Relaxed surfaces of SrF8Ba6Bi3 (P4/mmm)

Miller indices refer to the conventional cell with roughly a = 4.2 Å, c = 25.7 Å. A slab's termination, or an adsorbate's site, needn't be the most stable one. Unless it was free, the lattice is the bulk crystal's, which may come from another functional.

A (102) slab (36 Ba, 18 Bi, 48 F and 6 Sr atoms), relaxed in r2SCAN+rVV10 with the first 38 atoms held:
108
Lattice="8.457 0 0 0 27.1077 0 0 0 27.8524" pbc="T T F"
Bi 2.114 10.256 11.917
Bi 6.343 10.256 11.917
Bi 0 18.187 12.296
Bi 4.229 18.187 12.296
F 0 25.134 12.352
F 4.229 25.134 12.352
F 2.114 5.96 12.732
F 6.343 5.96 12.732
Ba 2.114 26.608 12.836
Ba 6.343 26.608 12.836
F 0 13.892 13.111
F 4.229 13.892 13.111
Ba 0 7.43 13.215
Ba 4.229 7.43 13.215
F 2.114 21.826 13.491
F 6.343 21.826 13.491
Ba 2.114 15.363 13.595
Ba 6.343 15.363 13.595
Sr 0 23.15 13.926
Sr 4.229 23.15 13.926
Ba 2.114 3.829 14.258
Ba 6.343 3.829 14.258
F 2.114 24.474 14.361
F 6.343 24.474 14.361
Ba 0 11.762 14.637
Ba 4.229 11.762 14.637
F 0 5.301 14.741
F 4.229 5.301 14.741
Ba 2.114 19.692 15.016
Ba 6.343 19.692 15.016
F 2.114 13.232 15.12
F 6.343 13.232 15.12
F 0 21.166 15.5
F 4.229 21.166 15.5
Bi 0 1.006 15.556
Bi 4.229 1.006 15.556
Bi 2.114 8.937 15.935
Bi 6.343 8.937 15.935
F 4.234 26.43 8.439
F 8.451 26.43 8.439
F 6.343 7.214 8.682
Bi 2.114 11.241 8.732
F 2.114 7.165 8.813
Ba 2.114 15.609 8.759
Ba 2.114 0.696 8.906
Ba 6.343 0.712 8.908
F 4.494 14.796 8.887
F 8.191 14.796 8.887
Ba 0.002 8.594 9.255
Ba 4.227 8.594 9.255
Bi 0.5 18.766 9.323
Bi 3.729 18.766 9.323
Ba 6.343 16.437 9.528
F 6.343 23.209 9.508
F 2.114 23.291 9.536
Sr 4.249 24.453 9.97
Sr 8.437 24.453 9.97
Ba 2.114 5.069 10.318
Ba 6.343 5.101 10.295
F 2.114 25.815 10.396
F 6.343 25.8 10.378
F 4.23 6.491 10.741
F 8.455 6.491 10.741
Ba 4.288 12.981 10.71
Ba 8.398 12.981 10.71
Ba 6.343 20.999 10.938
F 2.114 14.49 11.051
Ba 2.114 21.211 11.053
F 6.343 14.514 11.174
Bi 4.233 2.323 11.326
Bi 8.453 2.323 11.326
F 4.299 22.525 11.507
F 8.386 22.525 11.507
F 0.071 23.775 16.345
F 4.158 23.775 16.345
Bi 0.004 16.87 16.526
Bi 4.224 16.87 16.526
F 2.114 4.679 16.678
F 6.343 4.702 16.802
Ba 6.343 25.09 16.8
Ba 2.114 25.301 16.914
Ba 0.06 6.211 17.143
Ba 4.169 6.211 17.143
F 0.002 12.701 17.111
F 4.227 12.701 17.111
Ba 6.343 14.124 17.535
F 2.114 20.501 17.475
F 6.343 20.485 17.456
Ba 2.114 14.091 17.557
Sr 0.02 21.847 17.882
Sr 4.208 21.847 17.882
Ba 2.114 2.755 18.324
F 6.343 23.009 18.316
F 2.114 23.091 18.344
Bi 4.728 0.426 18.53
Bi 7.957 0.426 18.53
Ba 4.231 10.599 18.597
Ba 8.455 10.599 18.597
Ba 2.114 18.48 18.945
Ba 6.343 18.496 18.947
F 0.266 4.397 18.966
F 3.963 4.397 18.966
F 6.343 12.027 19.04
Ba 6.343 3.584 19.093
Bi 6.343 7.951 19.121
F 2.114 11.979 19.17
F 0.006 19.87 19.413
F 4.223 19.87 19.413

A (102) slab (18 Ba, 9 Bi, 24 F and 3 Sr atoms), relaxed in r2SCAN+rVV10 with the first 19 atoms held:
54
Lattice="4.2285 0 0 0 27.1077 0 0 0 28.6104" pbc="T T F"
Bi 2.114 11.575 12.296
Bi 0 19.506 12.675
F 0 26.453 12.731
F 2.114 7.279 13.111
Ba 2.114 0.82 13.215
F 0 15.211 13.49
Ba 0 8.749 13.594
F 2.114 23.145 13.87
Ba 2.114 16.682 13.973
Sr 0 24.469 14.305
Ba 2.114 5.149 14.637
F 2.114 25.794 14.74
Ba 0 13.081 15.016
F 0 6.62 15.12
Ba 2.114 21.011 15.395
F 2.114 14.551 15.499
Bi 0 2.325 15.935
F 0 22.485 15.879
Bi 2.114 10.256 16.314
F 0 0.212 8.712
Bi 0 4.496 8.665
Ba 2.114 1.7 9.034
F 2.114 8.899 9.115
F 0 16.606 9.606
Ba 0 10.115 9.689
F 2.114 24.292 9.959
Ba 2.114 17.952 10.148
Sr 0 25.623 10.398
Ba 2.114 6.585 10.545
F 2.114 26.918 10.815
F 0 8.048 11.078
Ba 0 14.346 11.092
F 2.114 15.791 11.482
Ba 2.114 22.239 11.474
Bi 0 3.605 11.604
F 0 23.67 11.936
F 0 25.274 16.66
Bi 0 18.336 16.987
F 2.114 5.795 17.12
Ba 2.114 26.708 17.105
F 0 13.943 17.457
Ba 0 7.276 17.631
F 2.114 22.067 17.789
Ba 2.114 15.407 17.993
Sr 0 23.347 18.203
Ba 2.114 3.77 18.536
F 2.114 24.692 18.664
F 0 4.971 19.116
Bi 2.114 9.379 19.323
Ba 0 12.136 19.269
Ba 2.114 20.223 19.61
F 2.114 13.455 19.652
Bi 0 17.44 19.927
F 0 21.707 19.931

A (105) slab (24 Ba, 12 Bi, 32 F and 4 Sr atoms), relaxed in r2SCAN+rVV10 with the first 36 atoms held:
72
Lattice="4.2285 0 0 0 33.3214 0 0 0 27.3738" pbc="T T F"
F 0 6.204 11.213
F 2.114 16.146 11.168
F 0 19.642 11.303
F 2.114 29.584 11.259
Ba 2.114 13.605 11.818
Ba 0 3.666 11.865
Ba 2.114 27.046 11.91
Bi 0 10.503 12.006
Bi 2.114 0.563 12.053
Sr 0 17.223 12.053
Bi 0 23.944 12.099
Ba 2.114 7.4 12.195
Ba 0 30.78 12.24
Ba 2.114 20.841 12.288
F 2.114 4.862 12.847
F 0 14.804 12.802
F 2.114 18.301 12.937
F 0 28.243 12.893
F 2.114 13.463 14.437
F 0 3.521 14.481
F 2.114 26.901 14.527
F 0 16.959 14.571
Ba 0 0.983 15.133
Ba 2.114 10.922 15.086
Ba 2.114 24.363 15.179
Bi 0 7.82 15.275
Sr 0 14.54 15.321
Bi 2.114 31.201 15.321
Bi 0 21.261 15.367
Ba 2.114 4.717 15.463
Ba 0 28.097 15.509
Ba 2.114 18.158 15.556
F 2.114 2.179 16.115
F 0 12.121 16.071
F 2.114 15.618 16.205
F 0 25.56 16.161
F 0 8.883 7.951
F 2.114 18.776 7.985
F 2.114 32.252 8.001
F 0 22.23 8.116
Ba 2.114 16.243 8.607
Ba 0 6.361 8.659
Bi 0 13.216 8.745
Ba 2.114 29.729 8.707
Bi 2.114 3.281 8.794
Ba 2.114 10.155 8.813
Ba 0 0.211 8.859
Sr 0 19.893 8.858
Ba 2.114 23.524 8.915
Bi 0 26.621 8.86
F 2.114 7.557 9.523
F 0 17.435 9.522
F 0 30.923 9.564
F 2.114 20.988 9.699
F 2.114 10.775 17.675
F 0 0.84 17.81
F 0 14.329 17.852
F 2.114 24.206 17.851
Bi 0 5.142 18.513
Ba 2.114 8.239 18.459
Sr 0 11.871 18.515
Ba 0 31.553 18.515
Bi 0 18.548 18.629
Ba 2.114 21.609 18.561
Bi 2.114 28.482 18.58
Ba 2.114 2.035 18.667
Ba 0 25.403 18.715
Ba 2.114 15.521 18.767
F 0 9.533 19.258
F 2.114 12.988 19.389
F 0 22.88 19.423
F 2.114 32.833 19.372

A (103) slab (18 Ba, 9 Bi, 24 F and 3 Sr atoms), relaxed in r2SCAN+rVV10 with the first 21 atoms held:
54
Lattice="4.2285 0 0 0 28.7094 0 0 0 27.7972" pbc="T T F"
F 0 12.183 11.693
F 0 3.448 12.105
Bi 0 27.79 12.311
Ba 2.114 13.572 12.378
F 0 23.42 12.515
Ba 0 9.86 12.906
F 2.114 19.985 13.18
Ba 2.114 24.812 13.2
F 2.114 11.248 13.59
Bi 2.114 6.881 13.796
Sr 0 21.236 13.796
F 2.114 2.514 14.001
Ba 2.114 17.659 14.391
F 2.114 22.486 14.412
Ba 0 3.902 14.685
F 0 19.051 15.076
Ba 2.114 0.19 15.214
Bi 0 14.681 15.281
F 0 10.314 15.487
F 0 1.579 15.898
Bi 0 25.922 16.104
F 0 13.979 7.875
Ba 2.114 15.253 8.613
F 0 25.272 8.926
Ba 0 11.588 9.178
F 2.114 21.822 9.429
Ba 2.114 26.585 9.632
F 2.114 13.008 9.74
Bi 2.114 8.764 9.946
Sr 0 23.051 10.081
F 2.114 4.388 10.234
Ba 2.114 19.51 10.65
F 2.114 24.283 10.651
Ba 0 5.841 10.793
Bi 0 16.613 11.156
F 0 20.876 11.276
Ba 2.114 2.137 11.497
Ba 2.114 11.576 16.178
F 0 21.58 16.205
Ba 0 7.999 16.851
F 2.114 18.222 16.865
Ba 2.114 22.909 16.985
F 2.114 9.275 17.383
Bi 2.114 5.093 17.503
Sr 0 19.525 17.519
F 2.114 0.91 17.788
Bi 0 13.505 18.145
F 2.114 20.612 18.121
Ba 0 2.308 18.38
Ba 2.114 16.243 18.446
F 0 17.609 18.966
Bi 0 24.766 19.001
Ba 2.114 27.504 19.232
F 0 0.2 19.844

A (101) slab (18 Ba, 9 Bi, 24 F and 3 Sr atoms), relaxed in r2SCAN+rVV10 with the first 18 atoms held:
54
Lattice="4.2285 0 0 0 26.0995 0 0 0 27.8663" pbc="T T F"
F 0 0.348 12.073
Ba 0 14.272 12.216
Ba 2.114 1.879 12.324
F 2.114 15.799 12.467
Ba 2.114 6.375 13.062
Bi 0 19.575 13.087
F 0 7.903 13.313
F 2.114 23.354 13.707
Bi 2.114 11.68 13.933
Sr 0 24.729 13.933
F 2.114 0.005 14.159
F 0 15.456 14.553
Bi 0 3.785 14.78
Ba 2.114 16.984 14.804
F 2.114 7.561 15.399
Ba 2.114 21.48 15.542
Ba 0 9.087 15.65
F 0 23.011 15.794
F 0 1.006 7.97
F 2.114 15.525 8.005
Ba 2.114 2.422 8.217
Ba 0 14.164 8.189
Ba 2.114 6.972 8.875
F 0 8.307 8.985
F 2.114 24.184 9.556
Sr 0 25.4 9.823
F 2.114 0.729 10.018
Bi 0 19.934 9.986
F 0 15.763 10.105
Bi 0 4.435 10.344
Bi 2.114 12.189 10.263
Ba 2.114 17.239 10.299
F 2.114 8.104 11.119
Ba 0 9.634 11.328
Ba 2.114 22.286 11.35
F 0 23.779 11.648
F 0 25.68 16.218
Ba 2.114 1.073 16.516
Ba 0 13.725 16.539
F 2.114 15.255 16.748
Bi 0 18.924 17.523
Ba 2.114 6.121 17.567
Bi 2.114 11.17 17.603
F 0 7.596 17.761
F 2.114 22.63 17.848
Bi 0 3.425 17.88
Sr 0 24.058 18.043
F 2.114 25.275 18.31
F 0 15.052 18.881
Ba 2.114 16.387 18.992
Ba 2.114 20.937 19.649
Ba 0 9.195 19.677
F 2.114 7.834 19.861
F 0 22.353 19.896

A (203) slab (36 Ba, 18 Bi, 48 F and 6 Sr atoms), relaxed in r2SCAN+rVV10 with the first 51 atoms held:
108
Lattice="4.2285 0 0 0 53.0485 0 0 0 29.9477" pbc="T T F"
Ba 0 40.736 12.328
F 2.114 23.654 12.476
F 0 50.178 12.476
Ba 2.114 32.797 12.551
F 0 15.714 12.698
F 2.114 42.238 12.698
Sr 0 25.008 12.81
F 2.114 7.777 12.921
F 0 34.301 12.921
Ba 2.114 17.218 13.069
F 2.114 26.361 13.143
F 0 52.885 13.143
Ba 0 9.279 13.291
Ba 2.114 1.343 13.514
Bi 0 45.954 13.613
Bi 2.114 38.017 13.836
Bi 0 30.08 14.059
Ba 2.114 21.642 14.158
Ba 0 13.706 14.381
F 0 23.148 14.529
F 2.114 49.673 14.529
Ba 2.114 5.767 14.604
F 2.114 15.209 14.751
F 0 41.733 14.751
Sr 0 51.026 14.862
F 0 7.271 14.974
F 2.114 33.795 14.974
Ba 2.114 43.236 15.121
F 0 25.855 15.196
F 2.114 52.38 15.196
Ba 0 35.298 15.344
Ba 2.114 27.362 15.567
Bi 0 18.924 15.666
Bi 2.114 10.987 15.889
Bi 0 3.05 16.112
Ba 2.114 47.661 16.211
Ba 0 39.725 16.434
F 2.114 22.643 16.582
F 0 49.167 16.582
Ba 2.114 31.786 16.656
F 0 14.703 16.804
F 2.114 41.227 16.804
Sr 0 23.996 16.915
F 2.114 6.765 17.027
F 0 33.29 17.027
Ba 2.114 16.207 17.174
F 2.114 25.35 17.249
F 0 51.874 17.249
Ba 0 8.268 17.397
Ba 2.114 0.332 17.62
Bi 0 44.943 17.719
F 0 16.785 8.571
Bi 0 4.709 8.678
F 2.114 9.041 8.749
F 0 0.461 9.01
Ba 2.114 18.193 9.018
Ba 2.114 1.959 9.243
Ba 0 10.299 9.217
Ba 2.114 22.554 10.189
Ba 0 14.76 10.33
Ba 2.114 6.894 10.415
F 0 23.833 10.518
F 2.114 50.575 10.49
F 2.114 16.209 10.597
F 0 42.875 10.738
F 0 8.408 10.836
Sr 0 51.955 10.828
Bi 0 30.694 10.946
F 2.114 35.021 10.91
F 0 26.642 11.052
F 2.114 0.215 11.165
Ba 2.114 44.275 11.2
Ba 2.114 28.028 11.256
Bi 0 19.884 11.379
Ba 0 36.268 11.371
Bi 2.114 12.092 11.517
Bi 0 4.019 11.681
Ba 2.114 48.663 12.18
Bi 0 29.084 18.338
Bi 2.114 36.985 18.295
Ba 2.114 20.892 18.451
F 2.114 48.817 18.536
Ba 2.114 4.8 18.564
Ba 0 13.184 18.835
Bi 0 18.278 18.797
F 0 22.413 18.753
F 0 40.649 18.836
Sr 0 50.103 18.891
F 0 6.036 19.042
Bi 2.114 10.441 18.967
F 2.114 14.505 19.107
F 2.114 32.625 19.106
Ba 2.114 42.136 19.225
F 0 25.033 19.283
F 2.114 51.474 19.279
Ba 2.114 26.488 19.547
Ba 0 34.132 19.519
Ba 2.114 47.065 20.421
Ba 2.114 30.774 20.736
F 0 48.554 20.695
F 2.114 22.08 20.809
Ba 0 39.019 20.838
Bi 0 44.366 20.796
Sr 0 23.312 20.97
F 2.114 40.379 21.091
F 0 31.995 21.225
Bi 2.114 36.243 21.29
F 2.114 24.717 21.414
